Relaxed surfaces of SrAg3Sb2 (P-3m1)

Miller indices refer to the conventional cell with roughly a = 4.8 Å, c = 7.7 Å. A slab's termination, or an adsorbate's site, needn't be the most stable one. Unless it was free, the lattice is the bulk crystal's, which may come from another functional.

A (0001) slab (12 Ag, 8 Sb and 4 Sr atoms), relaxed in r2SCAN:
24
Lattice="4.6657 0 0 0 8.0812 0 0 0 31.1284" pbc="T T F"
Ag 0 7.928 8.4
Ag 0 2.634 8.791
Ag 2.333 6.543 9.125
Sb 2.333 1.234 9.279
Sb 0 5.239 9.442
Sr 2.333 3.854 11.467
Sr 0 7.943 11.664
Sb 2.333 6.506 13.536
Sb 0 2.59 13.679
Ag 2.333 1.035 14.452
Ag 0 5.479 14.68
Ag 2.333 3.833 15.067
Ag 0 0.208 16.061
Ag 2.333 6.643 16.448
Ag 0 3.006 16.676
Sb 2.333 1.45 17.449
Sb 0 5.616 17.593
Sr 2.333 4.179 19.465
Sr 0 0.186 19.662
Sb 2.333 6.882 21.686
Sb 0 2.806 21.85
Ag 0 5.579 22.004
Ag 2.333 1.406 22.337
Ag 2.333 4.194 22.729

A (0001) slab (6 Ag, 4 Sb and 2 Sr atoms), relaxed in r2SCAN with the first 5 atoms held:
12
Lattice="4.6657 0 0 -2.3328 4.0406 0 0 0 30.0535" pbc="T T F"
Sb 0 2.694 13.631
Ag 2.333 1.347 14.489
Ag 0 0 15.564
Ag 0 2.694 16.639
Sb 2.333 1.347 17.498
Ag 0 0 8.384
Ag 0 2.694 8.866
Sb 2.333 1.347 9.423
Sr 0 0 11.74
Sr 0 0 19.608
Sb 0 2.694 21.769
Ag 2.333 1.347 21.943

A (01-12) slab (15 Ag, 10 Sb and 5 Sr atoms), relaxed in r2SCAN with the first 6 atoms held:
30
Lattice="4.6657 0 0 0 11.2762 0 0 0 27.6582" pbc="T T F"
Sb 2.333 8.151 13.336
Ag 0 9.715 13.66
Ag 2.333 0.153 13.829
Sr 0 5.791 13.829
Ag 0 1.868 13.998
Sb 2.333 3.432 14.322
Sb 2.333 2.573 7.478
Sr 0 0.101 8.13
Sb 2.333 8.869 8.174
Ag 0 3.642 8.301
Ag 2.333 5.249 8.632
Ag 0 7.453 8.613
Sb 0 5.37 10.483
Ag 2.333 10.318 10.611
Ag 2.333 7.182 10.676
Sr 2.333 2.787 11.011
Ag 0 8.733 11.121
Sb 0 0.438 11.49
Sb 0 11.145 16.168
Ag 0 2.85 16.537
Sr 2.333 8.796 16.647
Ag 2.333 1.265 17.047
Ag 2.333 4.401 16.982
Sb 0 6.213 17.175
Ag 0 4.13 19.045
Ag 2.333 6.334 19.026
Ag 0 7.941 19.357
Sr 0 0.206 19.528
Sb 2.333 2.714 19.484
Sb 2.333 9.01 20.18

A (01-11) slab (24 Ag, 16 Sb and 8 Sr atoms), relaxed in r2SCAN with the first 22 atoms held:
48
Lattice="9.1441 0 0 2.3806 9.0226 0 0 0 29.7759" pbc="T T F"
Ag 7.877 2.747 12.001
Ag 9.067 7.258 12.001
Sb 8.615 0.139 12.806
Sb 9.806 4.651 12.806
Sr 2.381 1.785 13.091
Sr 3.571 6.296 13.091
Sb 5.29 3.43 13.376
Sb 6.48 7.941 13.376
Ag 6.028 0.822 14.181
Ag 7.218 5.333 14.181
Ag 8.143 2.677 14.888
Ag 9.333 7.188 14.888
Ag 9.067 0.02 15.595
Ag 10.258 4.532 15.595
Sb 1.852 1.924 16.4
Sb 3.042 6.435 16.4
Sr 4.761 3.569 16.685
Sr 5.952 8.08 16.685
Sb 6.48 0.703 16.969
Sb 7.671 5.214 16.969
Ag 8.409 2.607 17.775
Ag 9.599 7.118 17.775
Ag 6.125 8.036 8.483
Ag 6.862 5.355 8.745
Ag 5.72 0.972 8.759
Sb 8.791 7.311 9.01
Sb 7.663 2.816 9.129
Sb 3.07 1.606 9.507
Sr 1.302 4.497 9.538
Sb 4.264 6.105 9.52
Sr 2.407 8.988 9.451
Ag 5.126 3.47 10.414
Ag 5.163 8.292 11.045
Ag 5.327 0.821 11.511
Ag 6.626 5.676 11.503
Ag 0.624 0.021 18.265
Ag 1.706 4.189 18.273
Ag 3.169 1.573 18.731
Ag 3.207 6.395 19.362
Sr 7.03 5.368 20.238
Sr 5.925 0.877 20.325
Sb 4.068 3.76 20.256
Sb 5.262 8.259 20.269
Sb 9.813 7.049 20.647
Sb 8.685 2.554 20.766
Ag 1.47 4.51 21.031
Ag 2.612 8.893 21.017
Ag 2.207 1.829 21.293

A (01-13) slab (30 Ag, 20 Sb and 10 Sr atoms), relaxed in r2SCAN with the first 22 atoms held:
60
Lattice="9.3314 0 0 -2.3328 14.4494 0 0 0 26.3957" pbc="T T F"
Ag 2.333 10.634 11.93
Ag 6.999 10.634 11.93
Sb 0 12.232 11.942
Sb 4.666 12.232 11.942
Ag 0 8.92 12.098
Ag 4.666 8.92 12.098
Sb 0 5.607 12.254
Sb 4.666 5.607 12.254
Ag 2.333 7.205 12.267
Ag 6.999 7.205 12.267
Sr 2.333 3.39 13.198
Sr 6.999 3.39 13.198
Sb 0 1.172 14.142
Sb 4.666 1.172 14.142
Ag 0 14.024 14.129
Ag 4.666 14.024 14.129
Ag 2.333 12.309 14.297
Ag 6.999 12.309 14.297
Sb 2.333 8.997 14.453
Sb 6.999 8.997 14.453
Ag 0 10.594 14.466
Ag 4.666 10.594 14.466
Sb 6.997 13.317 7.683
Sb 2.332 13.132 7.89
Ag 2.398 0.074 8.252
Ag 6.931 0.074 8.254
Ag -0.001 1.603 8.355
Sr -0.014 10.993 8.869
Sr 4.678 10.997 8.866
Sb 2.339 8.607 9.535
Sb 6.991 8.624 9.531
Sb 2.364 2.432 9.763
Sb 6.967 2.431 9.765
Ag -0.007 7.211 9.874
Ag 4.673 7.172 9.876
Ag 2.302 5.456 10.048
Ag 4.662 3.875 10.071
Ag 7.029 5.436 10.071
Ag 0.002 3.728 10.257
Sr 4.664 0.057 10.949
Sr 7 14.401 11.04
Sr 0.002 6.722 15.447
Sr 4.664 6.827 15.356
Ag 4.663 3.052 16.139
Ag 2.364 1.323 16.347
Ag 6.968 1.343 16.325
Ag 0.003 2.905 16.325
Ag 2.34 14.018 16.522
Ag 6.992 14.057 16.52
Sb 2.302 4.347 16.633
Sb 7.03 4.349 16.631
Sb -0.006 12.622 16.86
Sb 4.673 12.604 16.864
Sr 2.347 10.235 17.527
Sr 6.986 10.232 17.529
Ag 4.667 5.177 18.041
Ag 2.268 6.705 18.143
Ag 7.066 6.706 18.142
Sb 0.001 8.097 18.506
Sb 4.667 7.912 18.712
